Relaxed structures from a DFT study of the reaction Si-H* + TaCl5 → Si-TaCl4* + HCl (ligand exchange on a hydrogen-ended surface) on Si(100)-(2×1), with one H on each dimer atom

They can include metastable forms, forms that only their symmetry keeps from distorting, and reference structures, such as a clean host or a free molecule. Many lattices were held, and may come from another functional. Learned potentials proposed many of the starting structures, and made any amorphous part.

A slab (5 Cl, 24 H, 56 Si and 1 Ta atoms), relaxed in r2SCAN+rVV10 with the first 32 atoms held:
86
Lattice="10.8715 0 0 0 10.8715 0 0 0 27.5" pbc="T T F"
H 0.806 0.806 6.006
H 6.239 0.804 6
H 1.912 1.912 6.006
H 7.35 1.914 6
H 3.524 3.524 6.006
H 8.957 3.522 6
H 4.63 4.63 6.006
H 10.068 4.632 6
H 0.804 6.239 6
H 6.242 6.242 6.006
H 7.348 7.348 6.006
H 1.914 7.35 6
H 3.522 8.957 6
H 8.959 8.959 6.006
H 4.632 10.068 6
H 10.066 10.066 6.006
Si 0 0 6.928
Si 5.436 0 6.928
Si 2.718 2.718 6.928
Si 8.154 2.718 6.928
Si 0 5.436 6.928
Si 5.436 5.436 6.928
Si 2.718 8.154 6.928
Si 8.154 8.154 6.928
Si 4.077 1.359 8.287
Si 9.513 1.359 8.287
Si 1.359 4.077 8.287
Si 6.795 4.077 8.287
Si 4.077 6.795 8.287
Si 9.513 6.795 8.287
Si 1.359 9.513 8.287
Si 6.795 9.513 8.287
Si 8.13 0.024 9.644
Si 5.459 2.694 9.642
Si 10.847 2.741 9.642
Si 8.177 5.413 9.639
Si 2.696 5.458 9.644
Si 0.023 8.131 9.644
Si 5.413 8.178 9.642
Si 2.741 10.849 9.639
Si 1.363 1.362 10.911
Si 4.078 4.075 10.916
Si 6.792 6.79 10.911
Si 9.512 9.513 10.918
Si 6.795 1.36 11.084
Si 9.509 4.078 11.079
Si 1.359 6.795 11.083
Si 4.076 9.516 11.078
Si 0.008 0.001 12.227
Si 2.721 2.715 12.231
Si 5.44 5.431 12.23
Si 8.153 8.145 12.227
Si 5.425 0.009 12.482
Si 8.144 2.729 12.484
Si 10.869 5.431 12.478
Si 2.723 8.156 12.478
Si 9.608 1.316 13.709
Si 3.997 1.44 13.738
Si 1.434 3.999 13.714
Si 6.713 4.156 13.738
Si 4.157 6.719 13.711
Si 9.432 6.859 13.722
Si 6.838 9.418 13.708
Si 1.295 9.595 13.721
Si 8.7 10.325 14.796
Si 3.215 4.94 14.929
Si 10.392 8.635 14.932
Si 2.211 0.508 14.957
Si 0.518 2.219 14.957
Si 4.914 3.239 14.952
Si 7.646 5.942 14.957
Si 5.935 7.634 14.955
H 8.291 10.737 16.199
H 2.581 0.123 16.349
H 0.14 2.62 16.339
H 2.833 5.324 16.319
H 8.03 5.569 16.348
H 5.53 8.011 16.336
H 10.722 8.306 16.346
H 5.26 2.892 16.356
Cl 5.75 0.084 17.288
Cl 8.038 2.377 17.319
Ta 7.909 0.208 18.15
Cl 10.23 0.176 18.209
Cl 7.952 8.757 18.175
Cl 7.445 0.637 20.312

A slab (5 Cl, 24 H, 56 Si and 1 Ta atoms), relaxed in r2SCAN+rVV10 with the first 32 atoms held:
86
Lattice="10.8715 0 0 0 10.8715 0 0 0 27.5" pbc="T T F"
H 0.806 0.806 6.006
H 6.239 0.804 6
H 1.912 1.912 6.006
H 7.35 1.914 6
H 3.524 3.524 6.006
H 8.957 3.522 6
H 4.63 4.63 6.006
H 10.068 4.632 6
H 0.804 6.239 6
H 6.242 6.242 6.006
H 7.348 7.348 6.006
H 1.914 7.35 6
H 3.522 8.957 6
H 8.959 8.959 6.006
H 4.632 10.068 6
H 10.066 10.066 6.006
Si 0 0 6.928
Si 5.436 0 6.928
Si 2.718 2.718 6.928
Si 8.154 2.718 6.928
Si 0 5.436 6.928
Si 5.436 5.436 6.928
Si 2.718 8.154 6.928
Si 8.154 8.154 6.928
Si 4.077 1.359 8.287
Si 9.513 1.359 8.287
Si 1.359 4.077 8.287
Si 6.795 4.077 8.287
Si 4.077 6.795 8.287
Si 9.513 6.795 8.287
Si 1.359 9.513 8.287
Si 6.795 9.513 8.287
Si 8.131 0.025 9.644
Si 5.465 2.69 9.64
Si 10.848 2.739 9.643
Si 8.177 5.409 9.642
Si 2.695 5.46 9.64
Si 0.02 8.135 9.641
Si 5.412 8.179 9.64
Si 2.741 10.848 9.643
Si 1.358 1.357 10.917
Si 4.082 4.073 10.903
Si 6.794 6.794 10.908
Si 9.512 9.515 10.92
Si 6.798 1.357 11.089
Si 9.507 4.066 11.084
Si 1.357 6.801 11.074
Si 4.084 9.521 11.082
Si 10.867 0.002 12.243
Si 2.728 2.715 12.217
Si 5.438 5.429 12.217
Si 8.143 8.159 12.225
Si 5.444 0.001 12.496
Si 8.155 2.705 12.504
Si 10.869 5.434 12.463
Si 2.721 8.159 12.469
Si 4.005 1.444 13.726
Si 1.438 4.005 13.685
Si 6.711 4.151 13.723
Si 4.153 6.72 13.692
Si 9.427 6.861 13.697
Si 6.884 9.438 13.738
Si 1.308 9.603 13.722
Si 9.589 1.268 13.761
Si 0.524 2.236 14.929
Si 4.904 3.254 14.938
Si 3.206 4.95 14.911
Si 7.636 5.946 14.926
Si 5.928 7.639 14.925
Si 10.362 8.665 14.876
Si 2.218 0.526 14.95
Si 8.645 10.347 15.027
H 2.596 0.149 16.343
H 0.191 2.689 16.308
H 5.244 2.923 16.349
H 2.819 5.333 16.301
H 8.024 5.58 16.319
H 5.513 7.968 16.317
H 10.725 8.232 16.282
Cl 5.939 0.103 16.815
Cl 8.142 2.664 17.142
H 9.353 8.251 17.158
Ta 8.125 0.443 17.483
Cl 10.412 0.197 17.725
Cl 8.247 8.425 17.845
Cl 7.642 0.09 19.708

A slab (5 Cl, 24 H, 56 Si and 1 Ta atoms), relaxed in r2SCAN+rVV10 with the first 32 atoms held:
86
Lattice="10.8715 0 0 0 10.8715 0 0 0 27.5" pbc="T T F"
H 0.806 0.806 6.005
H 6.239 0.804 6
H 1.912 1.912 6.005
H 7.35 1.914 6
H 3.524 3.524 6.005
H 8.957 3.522 6
H 4.63 4.63 6.005
H 10.068 4.632 6
H 0.804 6.239 6
H 6.242 6.242 6.005
H 7.348 7.348 6.005
H 1.914 7.35 6
H 3.522 8.957 6
H 8.959 8.959 6.005
H 4.632 10.068 6
H 10.066 10.066 6.005
Si 0 0 6.928
Si 5.436 0 6.928
Si 2.718 2.718 6.928
Si 8.154 2.718 6.928
Si 0 5.436 6.928
Si 5.436 5.436 6.928
Si 2.718 8.154 6.928
Si 8.154 8.154 6.928
Si 4.077 1.359 8.287
Si 9.513 1.359 8.287
Si 1.359 4.077 8.287
Si 6.795 4.077 8.287
Si 4.077 6.795 8.287
Si 9.513 6.795 8.287
Si 1.359 9.513 8.287
Si 6.795 9.513 8.287
Si 8.129 0.024 9.644
Si 5.459 2.694 9.642
Si 10.847 2.741 9.642
Si 8.177 5.413 9.638
Si 2.695 5.458 9.645
Si 0.023 8.13 9.643
Si 5.411 8.178 9.642
Si 2.741 10.849 9.638
Si 1.363 1.361 10.911
Si 4.078 4.074 10.916
Si 6.791 6.79 10.91
Si 9.512 9.512 10.918
Si 6.793 1.36 11.084
Si 9.508 4.079 11.079
Si 1.357 6.795 11.083
Si 4.074 9.516 11.078
Si 0.007 0 12.226
Si 2.721 2.714 12.23
Si 5.438 5.432 12.231
Si 8.152 8.145 12.225
Si 5.422 0.009 12.483
Si 8.142 2.73 12.483
Si 10.868 5.432 12.479
Si 2.72 8.156 12.479
Si 9.605 1.317 13.706
Si 3.995 1.441 13.739
Si 1.433 3.998 13.71
Si 6.711 4.156 13.74
Si 4.155 6.719 13.712
Si 9.428 6.861 13.722
Si 6.834 9.417 13.705
Si 1.292 9.595 13.723
Si 8.695 10.327 14.791
Si 3.212 4.94 14.927
Si 10.388 8.635 14.935
Si 2.208 0.509 14.958
Si 0.516 2.221 14.953
Si 4.911 3.24 14.952
Si 7.643 5.943 14.959
Si 5.932 7.635 14.956
H 8.266 10.749 16.185
H 2.578 0.126 16.35
H 0.14 2.628 16.334
H 2.828 5.324 16.317
H 5.53 8.016 16.337
H 10.717 8.303 16.348
H 5.254 2.896 16.357
H 8.028 5.575 16.351
Cl 5.757 0.115 17.304
Cl 8.045 2.41 17.253
Ta 7.929 0.256 18.13
Cl 10.251 0.222 18.158
Cl 7.968 8.806 18.2
Cl 7.505 0.729 20.292

A slab (5 Cl, 24 H, 56 Si and 1 Ta atoms), relaxed in r2SCAN+rVV10 with the first 32 atoms held:
86
Lattice="10.8715 0 0 0 10.8715 0 0 0 27.5" pbc="T T F"
H 0.806 0.806 6.006
H 6.239 0.804 6
H 1.912 1.912 6.006
H 7.35 1.914 6
H 3.524 3.524 6.006
H 8.957 3.522 6
H 4.63 4.63 6.006
H 10.068 4.632 6
H 0.804 6.239 6
H 6.242 6.242 6.006
H 7.348 7.348 6.006
H 1.914 7.35 6
H 3.522 8.957 6
H 8.959 8.959 6.006
H 4.632 10.068 6
H 10.066 10.066 6.006
Si 0 0 6.928
Si 5.436 0 6.928
Si 2.718 2.718 6.928
Si 8.154 2.718 6.928
Si 0 5.436 6.928
Si 5.436 5.436 6.928
Si 2.718 8.154 6.928
Si 8.154 8.154 6.928
Si 4.077 1.359 8.287
Si 9.513 1.359 8.287
Si 1.359 4.077 8.287
Si 6.795 4.077 8.287
Si 4.077 6.795 8.287
Si 9.513 6.795 8.287
Si 1.359 9.513 8.287
Si 6.795 9.513 8.287
Si 8.131 0.023 9.644
Si 5.46 2.694 9.642
Si 10.848 2.741 9.642
Si 8.178 5.412 9.639
Si 2.696 5.458 9.644
Si 0.024 8.13 9.643
Si 5.413 8.178 9.641
Si 2.741 10.849 9.639
Si 1.364 1.362 10.911
Si 4.079 4.074 10.915
Si 6.793 6.79 10.909
Si 9.513 9.513 10.917
Si 6.795 1.359 11.083
Si 9.51 4.077 11.078
Si 1.36 6.795 11.082
Si 4.076 9.515 11.078
Si 0.01 0 12.225
Si 2.722 2.714 12.231
Si 5.441 5.43 12.229
Si 8.154 8.144 12.225
Si 5.426 0.009 12.481
Si 8.146 2.728 12.482
Si -0.001 5.43 12.478
Si 2.724 8.155 12.478
Si 9.609 1.314 13.708
Si 3.999 1.44 13.736
Si 1.435 3.997 13.713
Si 6.715 4.155 13.736
Si 4.158 6.717 13.711
Si 9.433 6.858 13.719
Si 6.838 9.416 13.706
Si 1.296 9.594 13.72
Si 8.701 10.322 14.792
Si 3.217 4.938 14.928
Si 10.393 8.632 14.93
Si 2.213 0.507 14.956
Si 0.52 2.217 14.956
Si 4.917 3.237 14.95
Si 7.648 5.941 14.955
Si 5.937 7.633 14.954
H 8.288 10.731 16.195
H 2.584 0.122 16.348
H 0.142 2.618 16.338
H 2.835 5.322 16.318
H 8.032 5.569 16.347
H 5.532 8.008 16.336
H 10.724 8.302 16.343
H 5.265 2.889 16.354
Cl 5.766 0.081 17.31
Cl 8.055 2.368 17.329
Ta 7.933 0.193 18.152
Cl 10.255 0.153 18.184
Cl 7.966 8.742 18.173
Cl 7.496 0.617 20.321

A slab (4 Cl, 23 H, 56 Si and 1 Ta atoms), relaxed in r2SCAN+rVV10 with the first 32 atoms held:
84
Lattice="10.8715 0 0 0 10.8715 0 0 0 27.5" pbc="T T F"
H 0.806 0.806 6.005
H 6.239 0.804 6
H 1.912 1.912 6.005
H 7.35 1.914 6
H 3.524 3.524 6.005
H 8.957 3.522 6
H 4.63 4.63 6.005
H 10.068 4.632 6
H 0.804 6.239 6
H 6.242 6.242 6.005
H 7.348 7.348 6.005
H 1.914 7.35 6
H 3.522 8.957 6
H 8.959 8.959 6.005
H 4.632 10.068 6
H 10.066 10.066 6.005
Si 0 0 6.928
Si 5.436 0 6.928
Si 2.718 2.718 6.928
Si 8.154 2.718 6.928
Si 0 5.436 6.928
Si 5.436 5.436 6.928
Si 2.718 8.154 6.928
Si 8.154 8.154 6.928
Si 4.077 1.359 8.287
Si 9.513 1.359 8.287
Si 1.359 4.077 8.287
Si 6.795 4.077 8.287
Si 4.077 6.795 8.287
Si 9.513 6.795 8.287
Si 1.359 9.513 8.287
Si 6.795 9.513 8.287
Si 8.131 0.024 9.643
Si 5.463 2.693 9.64
Si 10.848 2.738 9.642
Si 8.177 5.407 9.64
Si 2.695 5.46 9.641
Si 0.023 8.134 9.64
Si 5.411 8.179 9.641
Si 2.739 10.849 9.643
Si 1.356 1.358 10.919
Si 4.08 4.075 10.907
Si 6.792 6.791 10.905
Si 9.513 9.515 10.916
Si 6.795 1.357 11.086
Si 9.507 4.066 11.083
Si 1.36 6.801 11.077
Si 4.08 9.52 11.082
Si 2.726 2.715 12.22
Si 5.437 5.434 12.222
Si 8.151 8.149 12.215
Si 10.869 10.868 12.243
Si 5.436 0.006 12.491
Si 8.147 2.708 12.5
Si 10.868 5.434 12.462
Si 2.72 8.164 12.477
Si 4.001 1.447 13.733
Si 1.434 4.006 13.688
Si 6.711 4.155 13.725
Si 4.154 6.725 13.704
Si 9.432 6.861 13.698
Si 6.874 9.425 13.71
Si 1.291 9.598 13.731
Si 9.592 1.278 13.752
Si 0.518 2.239 14.937
Si 4.904 3.261 14.94
Si 3.203 4.952 14.915
Si 7.65 5.941 14.932
Si 5.945 7.636 14.93
Si 10.382 8.626 14.924
Si 2.211 0.524 14.952
Si 8.658 10.316 14.965
H 2.592 0.15 16.345
H 0.159 2.689 16.311
H 2.816 5.331 16.306
H 8.035 5.575 16.327
H 5.568 7.994 16.328
H 10.749 8.21 16.307
H 5.255 2.949 16.353
Cl 5.925 0.183 16.649
Ta 8.11 0.257 17.393
Cl 8.077 2.515 17.647
Cl 10.4 0.114 17.654
Cl 7.725 9.544 18.973

A slab (4 Cl, 23 H, 56 Si and 1 Ta atoms), relaxed in r2SCAN+rVV10 with the first 32 atoms held:
84
Lattice="10.8715 0 0 0 10.8715 0 0 0 27.5" pbc="T T F"
H 0.806 0.806 6.006
H 6.239 0.804 6
H 1.912 1.912 6.006
H 7.35 1.914 6
H 3.524 3.524 6.006
H 8.957 3.522 6
H 4.63 4.63 6.006
H 10.068 4.632 6
H 0.804 6.239 6
H 6.242 6.242 6.006
H 7.348 7.348 6.006
H 1.914 7.35 6
H 3.522 8.957 6
H 8.959 8.959 6.006
H 4.632 10.068 6
H 10.066 10.066 6.006
Si 0 0 6.928
Si 5.436 0 6.928
Si 2.718 2.718 6.928
Si 8.154 2.718 6.928
Si 0 5.436 6.928
Si 5.436 5.436 6.928
Si 2.718 8.154 6.928
Si 8.154 8.154 6.928
Si 4.077 1.359 8.287
Si 9.513 1.359 8.287
Si 1.359 4.077 8.287
Si 6.795 4.077 8.287
Si 4.077 6.795 8.287
Si 9.513 6.795 8.287
Si 1.359 9.513 8.287
Si 6.795 9.513 8.287
Si 8.131 0.025 9.644
Si 5.463 2.693 9.641
Si 10.848 2.739 9.643
Si 8.177 5.408 9.641
Si 2.695 5.46 9.642
Si 0.023 8.134 9.641
Si 5.412 8.18 9.641
Si 2.739 10.849 9.644
Si 1.356 1.358 10.92
Si 4.08 4.075 10.908
Si 6.793 6.791 10.906
Si 9.513 9.514 10.917
Si 6.795 1.358 11.087
Si 9.507 4.066 11.084
Si 1.36 6.801 11.078
Si 4.08 9.52 11.083
Si 2.726 2.715 12.221
Si 5.437 5.434 12.223
Si 8.152 8.149 12.217
Si 10.868 10.868 12.243
Si 5.437 0.006 12.492
Si 8.148 2.709 12.502
Si 10.868 5.435 12.463
Si 2.72 8.164 12.478
Si 4.001 1.447 13.734
Si 1.434 4.006 13.689
Si 6.711 4.156 13.727
Si 4.155 6.725 13.705
Si 9.433 6.862 13.701
Si 6.875 9.425 13.711
Si 1.291 9.597 13.731
Si 9.592 1.278 13.753
Si 0.518 2.237 14.939
Si 4.903 3.261 14.941
Si 3.203 4.952 14.915
Si 7.65 5.942 14.934
Si 5.945 7.637 14.932
Si 10.382 8.628 14.927
Si 2.212 0.523 14.953
Si 8.657 10.317 14.969
H 2.591 0.149 16.346
H 0.159 2.686 16.313
H 2.816 5.331 16.307
H 8.034 5.576 16.33
H 5.567 7.996 16.329
H 10.751 8.212 16.31
H 5.253 2.95 16.355
Cl 5.921 0.187 16.646
Ta 8.105 0.262 17.394
Cl 8.076 2.521 17.636
Cl 10.393 0.115 17.664
Cl 7.712 9.54 18.964

A slab (4 Cl, 23 H, 56 Si and 1 Ta atoms), relaxed in r2SCAN+rVV10 with the first 32 atoms held:
84
Lattice="10.8715 0 0 0 10.8715 0 0 0 27.5" pbc="T T F"
H 0.806 0.806 6.006
H 6.239 0.804 6
H 1.912 1.912 6.006
H 7.35 1.914 6
H 3.524 3.524 6.006
H 8.957 3.522 6
H 4.63 4.63 6.006
H 10.068 4.632 6
H 0.804 6.239 6
H 6.242 6.242 6.006
H 7.348 7.348 6.006
H 1.914 7.35 6
H 3.522 8.957 6
H 8.959 8.959 6.006
H 4.632 10.068 6
H 10.066 10.066 6.006
Si 0 0 6.928
Si 5.436 0 6.928
Si 2.718 2.718 6.928
Si 8.154 2.718 6.928
Si 0 5.436 6.928
Si 5.436 5.436 6.928
Si 2.718 8.154 6.928
Si 8.154 8.154 6.928
Si 4.077 1.359 8.287
Si 9.513 1.359 8.287
Si 1.359 4.077 8.287
Si 6.795 4.077 8.287
Si 4.077 6.795 8.287
Si 9.513 6.795 8.287
Si 1.359 9.513 8.287
Si 6.795 9.513 8.287
Si 8.131 0.025 9.644
Si 5.463 2.693 9.641
Si 10.848 2.739 9.643
Si 8.177 5.407 9.641
Si 2.696 5.46 9.641
Si 0.023 8.134 9.64
Si 5.411 8.18 9.641
Si 2.739 10.849 9.643
Si 1.356 1.358 10.92
Si 4.081 4.076 10.908
Si 6.793 6.791 10.905
Si 9.513 9.515 10.916
Si 6.795 1.358 11.087
Si 9.507 4.066 11.084
Si 1.36 6.801 11.077
Si 4.08 9.521 11.082
Si 2.726 2.716 12.22
Si 5.438 5.436 12.223
Si 8.153 8.148 12.215
Si 10.869 10.868 12.244
Si 5.437 0.006 12.491
Si 8.147 2.709 12.502
Si 10.868 5.435 12.461
Si 2.72 8.165 12.477
Si 4.002 1.449 13.732
Si 1.435 4.008 13.687
Si 6.711 4.157 13.727
Si 4.155 6.728 13.706
Si 9.434 6.861 13.7
Si 6.876 9.425 13.707
Si 1.292 9.598 13.732
Si 9.593 1.279 13.754
Si 0.52 2.241 14.937
Si 4.902 3.264 14.94
Si 3.202 4.955 14.914
Si 7.651 5.943 14.933
Si 5.947 7.639 14.931
Si 10.384 8.626 14.926
Si 2.212 0.526 14.952
Si 8.66 10.314 14.965
H 2.593 0.152 16.345
H 0.162 2.692 16.312
H 2.814 5.332 16.305
H 8.035 5.578 16.329
H 5.577 7.999 16.33
H 10.748 8.212 16.311
H 5.249 2.954 16.355
Cl 5.928 0.204 16.614
Ta 8.106 0.289 17.378
Cl 10.394 0.135 17.646
Cl 8.075 2.549 17.606
Cl 7.701 9.617 18.992
